Relaxed structures from a DFT study of randomly placed interstitial B atoms in Ta (Im-3m); 12.0 per 100 lattice sites

They can include metastable forms, forms that only their symmetry keeps from distorting, and reference structures, such as a clean host or a free molecule. Many lattices were held, and may come from another functional. Learned potentials proposed many of the starting structures, and made any amorphous part.

A periodic cell (24 B and 200 Ta atoms), relaxed in PBEsol with the lattice free:
224
Lattice="-3.4087 -6.5599 -13.4366 3.4085 -13.1666 6.7413 -15.2273 -1.6409 5.011" pbc="T T T"
Ta -5.156 -8.185 -11.784
Ta -6.782 -9.857 -10.077
Ta -3.537 -9.846 -10.094
Ta -3.718 -6.464 -10.141
Ta -6.833 -6.615 -10.042
Ta -1.688 -14.753 -8.862
Ta -15.338 -8.301 -8.85
Ta -11.773 -8.256 -8.936
Ta -8.418 -11.493 -8.389
Ta -5.104 -11.48 -8.399
Ta -1.838 -11.472 -8.436
Ta -8.459 -8.248 -8.412
Ta -4.992 -14.635 -8.32
Ta -5.236 -8.252 -8.328
Ta -2.263 -8.231 -8.337
Ta -5.174 -4.901 -8.341
Ta -13.535 -6.656 -7.008
Ta -6.66 -16.444 -6.754
Ta -3.382 -16.318 -6.763
B -1.683 -14.855 -6.764
Ta -6.656 -13.074 -6.757
Ta -13.61 -12.559 -6.769
Ta -10.156 -9.785 -6.76
Ta -13.448 -9.726 -6.752
B -11.829 -8.199 -6.812
Ta -10.182 -6.665 -6.826
Ta -3.308 -13.176 -6.728
Ta -10.111 -13.094 -6.713
Ta -6.842 -9.847 -6.703
B -15.099 -8.259 -6.715
Ta -6.864 -6.595 -6.668
Ta 0.017 -19.684 -6.618
Ta -3.55 -9.933 -6.647
Ta -3.633 -6.614 -6.582
Ta -16.888 -9.605 -6.307
Ta -15.247 -14.678 -5.295
B -10.076 -14.783 -5.183
Ta -8.33 -18.096 -5.145
Ta -7.934 -14.805 -5.112
Ta -12.213 -14.626 -5.091
Ta -1.817 -11.509 -5.071
Ta -8.357 -11.444 -5.098
Ta -5.044 -18.095 -5.034
Ta -2.122 -18.024 -5.047
B 0.01 -18.044 -5.013
Ta -4.959 -14.759 -5.002
Ta -11.677 -11.474 -5.028
Ta -5.094 -11.47 -5.03
Ta -15.402 -11.348 -4.962
Ta -1.814 -8.271 -5.012
Ta -8.513 -8.218 -4.991
Ta -5.204 -8.232 -5.001
Ta -1.766 -5.056 -5.039
Ta -5.217 -5.008 -5.006
Ta -8.46 -5.03 -4.938
Ta -1.696 -14.868 -4.67
Ta -11.795 -8.137 -4.678
Ta -14.905 -8.152 -4.591
Ta 0.111 -13.071 -3.839
Ta -10.076 -19.717 -3.589
Ta -10.012 -16.382 -3.556
Ta -13.644 -16.402 -3.461
Ta -9.794 -13.281 -3.485
Ta -6.607 -19.705 -3.435
Ta -6.57 -16.513 -3.376
Ta -14.076 -13.03 -3.407
B -11.932 -13.024 -3.434
Ta -6.578 -13.044 -3.367
Ta -0.108 -9.953 -3.427
Ta -3.438 -9.84 -3.368
B -11.845 -4.864 -3.358
Ta 0.184 -16.556 -3.289
Ta -3.41 -13.054 -3.336
Ta -10.079 -9.873 -3.333
Ta -6.778 -9.809 -3.346
Ta -17.047 -7.051 -3.309
Ta -3.441 -6.682 -3.333
Ta -6.831 -6.62 -3.311
Ta -3.399 -3.764 -3.28
Ta -3.456 -16.449 -3.236
Ta -13.216 -9.973 -3.232
B -15.364 -9.864 -3.231
Ta -10.229 -6.483 -3.21
Ta -6.842 -3.409 -3.239
Ta -13.454 -6.457 -3.054
Ta -11.812 -18.04 -2.146
B -10.029 -14.906 -1.91
Ta -12.18 -14.733 -1.914
Ta -1.551 -14.686 -1.941
Ta -8.382 -18.129 -1.84
Ta -8.359 -11.346 -1.779
Ta -4.992 -18.175 -1.712
Ta -15.225 -18.09 -1.665
Ta -15.36 -14.862 -1.717
Ta -7.896 -14.836 -1.692
B -0.067 -12.962 -1.724
Ta -11.792 -11.54 -1.713
Ta -1.737 -11.515 -1.657
Ta -4.988 -11.403 -1.689
Ta -5.012 -8.273 -1.682
Ta -1.727 -8.276 -1.673
Ta -1.725 -1.631 -1.651
Ta -4.979 -14.764 -1.563
Ta -15.42 -11.465 -1.646
Ta -11.894 -8.28 -1.552
Ta -8.511 -8.185 -1.585
Ta -15.386 -4.964 -1.641
Ta -8.48 -4.977 -1.641
Ta -5.061 -5.025 -1.61
Ta -1.685 -5.023 -1.608
Ta -15.252 -8.323 -1.549
Ta -11.99 -4.793 -1.269
Ta -10.051 -13.167 -0.507
Ta -10.124 -16.397 -0.248
Ta -13.381 -16.58 -0.062
Ta -13.513 -13.049 -0.092
Ta -13.082 -19.713 0.015
B -11.59 -18.051 0.001
Ta -6.616 -16.872 -0.01
Ta -0.054 -16.438 0.044
Ta -6.674 -12.659 0.017
Ta -10.203 -9.905 -0.008
Ta -3.335 -9.888 0.007
Ta -6.722 -9.742 0.043
Ta -3.298 -6.58 0.008
B -8.481 -6.51 -0.04
Ta -0.044 -6.491 0.026
Ta -6.65 -3.426 -0.05
Ta -3.317 -3.326 0.02
Ta -10.074 -3.25 0.022
Ta 0.023 -3.213 0.041
Ta -3.344 -16.45 0.075
B -1.743 -14.851 0.146
B -6.582 -14.764 0.122
Ta -3.352 -13.2 0.083
Ta -13.603 -9.917 0.073
Ta -0.084 -9.943 0.053
Ta -6.382 -6.693 0.125
Ta -13.672 -6.637 0.134
Ta -10.604 -6.557 0.056
Ta -0.158 -13.241 0.389
Ta -8.579 -18.181 1.295
Ta -8.383 -14.748 1.549
Ta -11.75 -14.714 1.553
B -10.112 -13.19 1.605
Ta -8.546 -11.575 1.636
Ta -1.82 -11.549 1.648
Ta -15.344 -8.252 1.644
Ta -8.851 -8.058 1.564
Ta -1.654 -8.118 1.591
Ta -15.445 -5.022 1.629
Ta -8.415 -4.992 1.65
Ta -7.973 -1.72 1.563
Ta -5.008 -1.701 1.607
Ta -5.052 -14.811 1.749
Ta -11.757 -11.529 1.713
B -6.737 -8.195 1.732
Ta -11.969 -4.953 1.711
Ta -4.921 -4.953 1.745
Ta -1.652 -4.898 1.691
Ta 1.579 -14.839 1.815
Ta -5.004 -11.406 1.832
Ta -11.968 -8.338 1.812
Ta -4.62 -8.315 1.876
Ta -11.839 -18.084 2.133
Ta -1.721 -14.899 2.255
Ta -13.771 -3.368 2.933
Ta -10.161 -3.352 3.146
B 1.702 -9.955 3.236
Ta -6.785 -16.493 3.32
Ta -6.737 -13.193 3.35
Ta -13.572 -13.125 3.335
Ta -0.351 -9.799 3.342
Ta -7.074 -9.731 3.292
Ta -13.665 -6.585 3.335
Ta 0.013 -6.491 3.262
Ta -6.589 -3.426 3.308
Ta -10.095 -16.407 3.43
Ta -13.574 -16.006 3.359
Ta -0.016 -12.718 3.448
Ta -14.02 -9.921 3.353
B -11.914 -9.936 3.383
Ta -9.821 -9.896 3.404
Ta -6.702 -6.59 3.361
Ta -10.231 -6.509 3.425
Ta -3.265 -6.516 3.441
B -13.629 -18.114 3.52
Ta -3.43 -13.14 3.508
B -5.023 -9.875 3.521
Ta -2.962 -9.877 3.479
B 0.096 -14.819 3.561
Ta -10.112 -13.186 3.708
Ta -8.382 -4.855 4.93
Ta -11.989 -4.823 4.921
Ta -8.391 -14.879 5.035
Ta -5.013 -14.853 5.046
Ta -11.932 -11.511 4.979
Ta -5.059 -11.511 5.028
Ta -11.859 -8.246 4.977
B -13.617 -3.235 5.029
Ta -1.592 -14.865 5.116
Ta -11.902 -14.793 5.094
Ta -8.252 -11.614 5.053
Ta 1.745 -11.374 5.071
Ta -4.991 -8.204 5.058
Ta -8.501 -8.066 5.128
Ta -1.74 -11.542 5.221
Ta -10.056 -10.207 6.548
Ta -10.13 -13.222 6.591
Ta -13.561 -9.908 6.643
B -10.235 -8.105 6.564
Ta -13.577 -6.474 6.647
Ta -10.421 -16.437 6.726
Ta -6.66 -13.259 6.724
Ta -3.303 -13.167 6.68
Ta 0.012 -13.194 6.696
Ta -13.514 -13.126 6.684
Ta -6.718 -9.841 6.697
Ta -8.793 -14.817 8.259
Ta -11.444 -11.576 8.344
Ta -8.379 -11.553 8.309
B -6.678 -14.847 8.369
Ta -11.959 -14.744 8.358
Ta -10.179 -13.19 10.033

A periodic cell (24 B and 200 Ta atoms), relaxed in PBEsol with the lattice free:
224
Lattice="-0.0369 -6.6289 -13.5406 -13.3311 -6.7058 3.3865 -6.6012 13.2712 -6.795" pbc="T T T"
B -6.591 6.739 -18.727
Ta -8.183 5.129 -18.649
Ta -13.221 0.087 -17.002
Ta -6.551 0.38 -17.024
Ta -13.072 3.449 -16.971
B -11.489 5.056 -16.964
Ta -6.675 3.404 -16.914
Ta -9.822 3.469 -16.876
Ta -16.511 0.026 -16.838
Ta -6.554 6.913 -16.625
Ta -5.106 -1.686 -15.373
B -11.617 -3.297 -15.269
Ta -18.292 -1.557 -15.269
Ta -14.931 -1.569 -15.262
Ta -8.324 -1.646 -15.343
Ta -11.643 -1.199 -15.281
Ta -14.889 1.643 -15.282
Ta -18.319 1.662 -15.294
Ta -11.409 1.705 -15.266
Ta -4.976 1.74 -15.259
B -9.866 0.007 -15.233
B -8.213 3.466 -15.223
Ta -8.212 1.375 -15.141
Ta -8.327 5.545 -15.141
Ta -11.407 5.015 -14.86
Ta -13.284 3.329 -13.939
Ta -6.735 -3.426 -13.673
Ta -13.239 -2.965 -13.651
Ta -3.27 -6.436 -13.589
Ta -16.565 -3.325 -13.617
Ta -10.099 -3.338 -13.585
Ta -3.46 -3.291 -13.62
Ta -16.53 0.101 -13.617
Ta -3.408 0.064 -13.601
Ta -16.566 3.32 -13.6
Ta -6.594 3.527 -13.58
B -4.968 5.108 -13.583
B -13.401 -5.077 -13.486
Ta -6.553 -0.034 -13.537
Ta -13.309 0.152 -13.481
Ta -9.761 3.337 -13.51
Ta -6.472 6.755 -13.48
Ta -10.138 -6.705 -13.377
Ta -9.974 6.847 -13.432
Ta -9.96 0.042 -13.127
Ta -4.826 -8.168 -12.264
Ta -18.233 -1.608 -12.311
Ta -5.028 -4.967 -11.97
Ta -8.326 -1.825 -12.001
Ta -4.984 -1.722 -12.032
Ta -15.276 -8.383 -11.879
Ta -15.001 -5.063 -11.929
Ta -11.79 -5.043 -11.882
Ta -8.403 -5.039 -11.928
Ta -1.8 -1.557 -11.857
Ta -14.968 -1.53 -11.888
Ta -14.878 4.965 -11.908
Ta -8.305 5.16 -11.868
Ta -8.325 8.381 -11.879
Ta -8.268 -8.196 -11.849
Ta -1.664 -4.978 -11.839
Ta -11.729 -1.613 -11.79
Ta -18.151 1.729 -11.818
Ta -14.899 1.738 -11.824
Ta -8.177 1.734 -11.81
Ta -11.681 1.81 -11.761
Ta -4.982 1.789 -11.785
B -13.29 3.37 -11.814
Ta -11.719 5.004 -11.807
Ta -11.83 -8.394 -11.609
Ta -4.76 4.989 -11.476
Ta -16.725 -3.229 -10.507
Ta -6.68 -3.434 -10.401
Ta -6.6 -0.381 -10.368
Ta -3.346 -6.535 -10.251
Ta -10.096 -3.414 -10.322
Ta -3.382 -3.294 -10.268
Ta -13.867 -10.029 -10.183
Ta -9.64 -9.933 -10.157
Ta -13.467 -6.713 -10.182
Ta -10.063 -6.666 -10.169
Ta -6.561 -6.648 -10.234
Ta -13.406 -3.331 -10.226
Ta -10.06 0.018 -10.237
Ta -3.374 -0.004 -10.232
B -6.625 1.704 -10.153
Ta -16.629 3.238 -10.175
Ta -9.894 3.321 -10.203
Ta -9.906 6.698 -10.15
Ta -6.593 9.899 -10.161
B -11.764 -10.041 -10.084
Ta -16.611 -0.055 -10.141
Ta -13.332 0.041 -10.097
Ta -6.693 3.796 -10.07
Ta -6.602 6.742 -10.128
Ta -3.25 3.248 -9.659
Ta -13.328 3.362 -9.689
Ta -13.365 6.593 -9.731
Ta -8.39 -1.744 -8.993
Ta -8.389 -5.008 -8.698
Ta -5.039 -4.976 -8.659
Ta -8.374 -8.253 -8.561
Ta -11.772 -5.069 -8.606
Ta -11.788 -1.679 -8.573
Ta -5.078 -1.709 -8.6
Ta -1.668 -1.655 -8.607
Ta -8.328 1.53 -8.622
B -6.501 11.444 -8.603
Ta -11.7 -8.384 -8.508
Ta -15.063 -4.999 -8.516
Ta -1.656 -4.808 -8.489
Ta -5.142 1.629 -8.457
Ta -18.291 4.8 -8.512
B -16.605 -3.393 -8.387
Ta -14.992 -1.754 -8.435
Ta -18.24 1.591 -8.446
Ta -14.955 1.556 -8.369
Ta -11.601 1.587 -8.411
Ta -11.193 4.926 -8.388
Ta -8.35 5.089 -8.439
Ta -11.55 8.19 -8.364
Ta -8.138 8.279 -8.397
Ta -15.403 4.979 -8.328
Ta -4.949 5.034 -8.28
B -13.298 4.968 -8.16
Ta -10 -3.291 -7.261
Ta -6.724 -6.628 -7.188
Ta -3.434 -3.303 -7.24
Ta -6.751 -3.345 -6.962
Ta -13.345 -6.751 -6.868
Ta -10.046 -6.689 -6.917
B -8.36 -1.734 -6.876
Ta -6.779 -0.158 -6.867
Ta -3.478 -0.174 -6.889
Ta -13.335 -9.94 -6.817
Ta -13.33 -3.456 -6.833
Ta -10.03 -0.173 -6.837
Ta -7.114 3.222 -6.79
Ta -2.895 3.248 -6.835
B -5.012 3.258 -6.806
Ta -6.515 10.042 -6.809
Ta -16.546 -0.003 -6.681
Ta -13.279 -0.046 -6.746
Ta -16.569 3.123 -6.748
Ta -9.964 3.157 -6.695
Ta -13.227 3.269 -6.699
Ta -9.833 6.666 -6.714
Ta -6.561 6.69 -6.736
Ta -9.771 9.867 -6.75
Ta -13.102 6.566 -6.637
Ta -16.538 6.56 -6.451
Ta -8.362 -5.038 -5.359
Ta -11.607 -5.149 -5.26
Ta -5.092 1.56 -5.267
Ta -11.662 -8.371 -5.185
B -10.117 -3.489 -5.153
B -6.682 -6.647 -5.073
Ta -14.947 -5.333 -5.129
Ta -5.084 -5.006 -5.055
B -3.456 -3.389 -5.144
Ta -5.091 -1.814 -5.116
Ta -1.809 -1.812 -5.136
Ta -14.836 -1.647 -5.067
Ta -8.478 1.396 -5.093
Ta -2.142 1.412 -5.086
Ta -14.95 1.627 -5.081
Ta -11.603 1.572 -5.062
Ta -5.052 4.845 -5.125
Ta -11.581 4.919 -5.076
Ta -11.451 8.396 -5.078
Ta -8.157 8.427 -5.138
Ta -4.845 8.376 -5.138
Ta -11.736 -1.878 -5.044
Ta -18.201 1.593 -5.034
Ta -17.769 4.812 -4.989
Ta -14.832 4.921 -4.994
Ta -8.235 4.91 -5.032
Ta -14.728 8.313 -4.978
Ta -8.525 -1.919 -4.764
Ta -9.843 6.67 -3.801
Ta -9.957 -6.728 -3.558
Ta -3.504 -0.093 -3.497
Ta -6.761 2.783 -3.454
Ta -13.33 -9.987 -3.426
Ta -13.346 -6.876 -3.372
B -13.38 -1.895 -3.398
Ta -10.132 -0.156 -3.4
Ta -16.589 -0.052 -3.357
Ta -13.369 0.233 -3.414
Ta -10.021 3.23 -3.355
Ta -3.494 3.251 -3.444
B -6.651 4.895 -3.437
Ta -3.355 6.642 -3.421
Ta -13.261 -4.005 -3.337
Ta -6.789 -0.172 -3.342
Ta -16.488 3.239 -3.276
Ta -13.219 3.292 -3.319
B -8.367 -5.086 -3.199
Ta -6.716 -3.458 -3.186
Ta -3.353 -3.496 -3.054
Ta -10.049 -3.608 -3.036
Ta -1.843 1.63 -1.876
Ta -11.848 -1.824 -1.772
Ta -14.991 -1.793 -1.743
B -6.742 -1.727 -1.723
Ta -1.959 -1.655 -1.683
Ta -4.674 -1.586 -1.7
Ta -8.477 1.496 -1.672
Ta -5.066 1.57 -1.731
B -13.377 -5.359 -1.6
Ta -14.935 1.639 -1.595
Ta -11.288 -5.407 -1.535
Ta -8.808 -1.806 -1.455
Ta -11.752 1.239 -1.528
Ta -8.322 -5.022 -1.071
Ta -13.471 -3.632 -0.083
Ta -6.744 -0.037 -0.123
Ta -13.359 -6.913 -0.013
Ta -6.328 -3.237 -0.041
Ta -13.437 -0.575 0.079
Ta -10.531 -3.382 0.199
B -8.422 -3.276 0.327
Ta -11.675 -5.005 1.826
Ta -13.328 -6.715 2.904

A periodic cell (24 B and 200 Ta atoms), relaxed in PBEsol with the lattice free:
224
Lattice="0.0404 -6.4953 13.521 0.0311 -13.0694 -6.7989 16.9583 -0.0522 0.025" pbc="T T T"
Ta 3.488 -12.924 -6.393
Ta 1.295 -11.377 -5.294
Ta 8.428 -11.375 -5.327
Ta 11.917 -11.392 -5.296
Ta 15.248 -11.601 -5.092
B 3.386 -11.162 -5.036
Ta 5.484 -11.439 -4.929
Ta 10.191 -13.017 -3.854
Ta 16.84 -9.81 -3.752
Ta 9.771 -9.811 -3.621
Ta 3.099 -12.947 -3.51
B 11.869 -9.947 -3.499
Ta 0.323 -13.094 -3.367
B 5.199 -13.13 -3.396
Ta 13.1 -13.101 -3.408
B 15.191 -13.109 -3.402
Ta 7.307 -12.988 -3.281
Ta 3.273 -9.816 -3.306
Ta 6.907 -9.793 -3.294
Ta 13.945 -9.672 -3.276
Ta 13.561 -6.585 -3.322
Ta 3.362 -6.492 -3.281
Ta 15.213 -14.753 -1.81
Ta 4.83 -11.532 -1.78
Ta 11.467 -8.327 -1.822
Ta 11.69 -4.951 -1.754
Ta 5.16 -14.672 -1.737
B 10.436 -13.123 -1.724
B 6.965 -11.471 -1.725
Ta 15.341 -11.534 -1.713
Ta 11.901 -11.346 -1.658
B 0.082 -9.887 -1.698
Ta 5.111 -8.152 -1.69
Ta 8.514 -8.118 -1.654
B 6.887 -6.654 -1.698
Ta 1.788 -4.933 -1.685
Ta 8.437 -4.942 -1.703
Ta 1.805 -14.727 -1.631
Ta 8.688 -14.655 -1.581
Ta 1.677 -11.425 -1.602
Ta 1.684 -8.253 -1.619
B 13.59 -8.128 -1.613
Ta 5.167 -5.286 -1.644
Ta 15.254 -4.872 -1.621
B 5.29 -3.196 -1.637
Ta 11.895 -14.765 -1.533
Ta 9.055 -11.373 -1.517
Ta 15.72 -8.157 -1.547
Ta 6.82 -9.827 -0.289
Ta 3.406 -13.158 -0.059
Ta 6.877 -13.01 -0.08
Ta 0.419 -3.174 -0.116
Ta 3.616 -3.114 -0.062
Ta 16.936 -13.172 -0.015
Ta 13.643 -13.005 0.012
Ta 3.474 -9.918 -0.008
Ta 0.186 -6.326 -0.018
Ta 13.13 -3.4 0.019
Ta 6.792 -3.29 0.013
B 15.239 -3.196 0.031
Ta 10.243 -16.294 0.133
Ta 13.673 -9.706 0.065
Ta 3.361 -6.622 0.08
Ta 13.544 -6.624 0.055
Ta 10.037 -6.517 0.082
Ta 10.212 -9.777 0.236
Ta 10.337 -13.104 0.437
Ta 0.05 -10.029 0.386
Ta 6.756 -6.629 0.424
Ta 10.034 -3.329 0.372
Ta 1.691 -14.732 1.531
Ta 5.117 -14.717 1.544
Ta 15.308 -14.756 1.608
Ta 5.181 -11.502 1.618
B 1.618 -6.609 1.616
Ta 1.776 -1.581 1.633
Ta 11.769 -1.638 1.566
Ta 12.412 -14.764 1.738
Ta 8.185 -14.703 1.717
Ta 1.795 -11.599 1.72
B 13.653 -8.197 1.697
Ta 15.788 -8.139 1.732
Ta 5.157 -4.781 1.697
Ta 15.403 -4.763 1.66
Ta 1.925 -4.527 1.654
Ta 8.394 -1.686 1.723
Ta 15.238 -11.522 1.798
Ta 8.493 -11.421 1.784
Ta 11.997 -11.384 1.82
B 6.83 -9.937 1.816
Ta 1.871 -8.68 1.78
Ta 5.188 -8.408 1.756
Ta 11.705 -5.058 1.83
Ta 15.254 -1.73 1.823
Ta 5.249 -1.568 1.762
B 10.297 -14.807 1.853
Ta 8.405 -8.294 1.885
Ta 11.524 -8.094 1.897
Ta 8.354 -4.903 1.85
Ta 3.468 -6.561 2.916
Ta 3.39 -16.391 3.112
Ta 16.908 -16.414 3.24
Ta 3.421 -13.074 3.186
Ta 6.825 -16.401 3.273
Ta 16.913 -13.111 3.31
Ta 13.964 -6.606 3.288
Ta 10.297 -16.375 3.384
Ta 13.711 -16.448 3.401
Ta 10.327 -13.154 3.426
Ta 6.836 -13.012 3.362
Ta 3.558 -9.941 3.433
Ta 13.653 -9.737 3.398
Ta 0.218 -6.426 3.388
Ta 13.12 -3.338 3.401
B 15.236 -3.343 3.401
Ta 3.54 -3.175 3.398
Ta 0.397 -3.146 3.427
Ta 13.676 -13.025 3.472
Ta 0.048 -9.9 3.488
Ta 6.733 -6.571 3.495
B 11.848 -6.541 3.536
Ta 10.084 -3.304 3.482
Ta 6.818 -3.207 3.459
Ta 10.16 -9.865 3.572
Ta 9.712 -6.51 3.591
Ta 6.806 -9.892 3.91
Ta 1.707 -14.706 4.536
Ta 5.075 -14.724 4.551
Ta 1.655 -17.863 4.939
Ta 8.477 -17.916 4.918
Ta 5.145 -17.822 4.921
Ta 11.971 -18.073 5.035
Ta 15.336 -17.995 4.971
Ta 8.527 -14.713 4.985
Ta 15.331 -14.714 5.041
Ta 1.668 -11.517 4.986
Ta 1.786 -8.119 5.01
B 3.447 -6.519 4.987
Ta 11.994 -14.755 5.076
Ta 5.089 -11.584 5.065
Ta 15.291 -11.451 5.127
Ta 11.971 -11.422 5.145
Ta 11.918 -8.164 5.094
Ta 15.391 -8.206 5.124
Ta 5.06 -8.088 5.119
Ta 1.85 -4.932 5.064
Ta 5.09 -4.902 5.087
Ta 15.367 -4.878 5.055
Ta 8.614 -11.535 5.172
Ta 11.799 -4.986 5.15
Ta 8.395 -4.823 5.214
Ta 8.465 -8.204 5.288
Ta 3.396 -9.852 6.373
Ta 10.219 -16.32 6.606
Ta 6.766 -16.211 6.615
Ta 6.898 -19.49 6.685
Ta 13.673 -16.334 6.675
Ta 3.393 -16.225 6.729
Ta 16.982 -16.2 6.651
B 1.731 -14.669 6.657
B 5.062 -14.689 6.673
Ta 3.394 -13.134 6.661
Ta 6.727 -13.137 6.702
Ta 10.298 -13.101 6.678
Ta 0.096 -13.046 6.709
Ta 16.979 -9.861 6.747
Ta 13.65 -3.398 6.74
Ta 3.414 -3.301 6.712
Ta 16.954 -3.321 6.718
Ta 13.642 -13.064 6.772
Ta 6.798 -9.861 6.812
Ta 10.271 -9.827 6.77
Ta 13.648 -9.816 6.786
Ta 13.643 -6.582 6.777
Ta 16.982 -6.602 6.757
Ta 6.78 -6.515 6.8
Ta 10.202 -6.531 6.803
Ta 6.789 -3.271 6.764
Ta 3.387 -6.563 7.06
Ta 8.527 -14.653 8.209
Ta 8.554 -11.448 8.301
Ta 15.309 -14.559 8.368
Ta 11.989 -11.502 8.383
Ta 4.983 -11.387 8.434
Ta 1.679 -8.28 8.425
Ta 5.119 -8.256 8.443
Ta 8.459 -8.109 8.386
Ta 11.995 -8.144 8.394
Ta 15.291 -5.002 8.405
Ta 1.589 -4.875 8.356
Ta 5.159 -4.869 8.382
Ta 11.943 -14.731 8.455
Ta 1.751 -11.383 8.468
Ta 15.298 -11.405 8.483
B 3.393 -9.776 8.471
Ta 15.306 -8.22 8.463
Ta 8.514 -4.9 8.465
Ta 11.945 -4.941 8.489
Ta 5.044 -14.714 8.787
Ta 1.762 -14.547 8.782
Ta 6.871 -13.024 9.712
Ta 10.223 -9.791 9.669
Ta 3.376 -6.493 9.783
Ta 10.163 -13.032 10.03
Ta 6.844 -6.451 10.021
Ta 13.555 -9.854 10.145
Ta 6.764 -9.796 10.127
Ta 13.621 -6.592 10.123
Ta 16.957 -6.56 10.081
Ta 10.211 -6.546 10.096
Ta 16.981 -12.932 10.17
Ta 0.068 -9.768 10.159
Ta 3.498 -9.724 10.567
Ta 8.477 -8.24 11.68
B 10.117 -9.831 11.774
Ta 15.385 -8.255 11.789
Ta 11.736 -8.192 11.811
Ta 1.853 -7.895 11.795
Ta 5.127 -7.6 11.806
B 3.354 -6.15 11.851
Ta 9.758 -6.57 13.386
Ta 16.948 -6.592 13.434
Ta 13.956 -6.633 13.455
B 11.856 -6.547 13.473
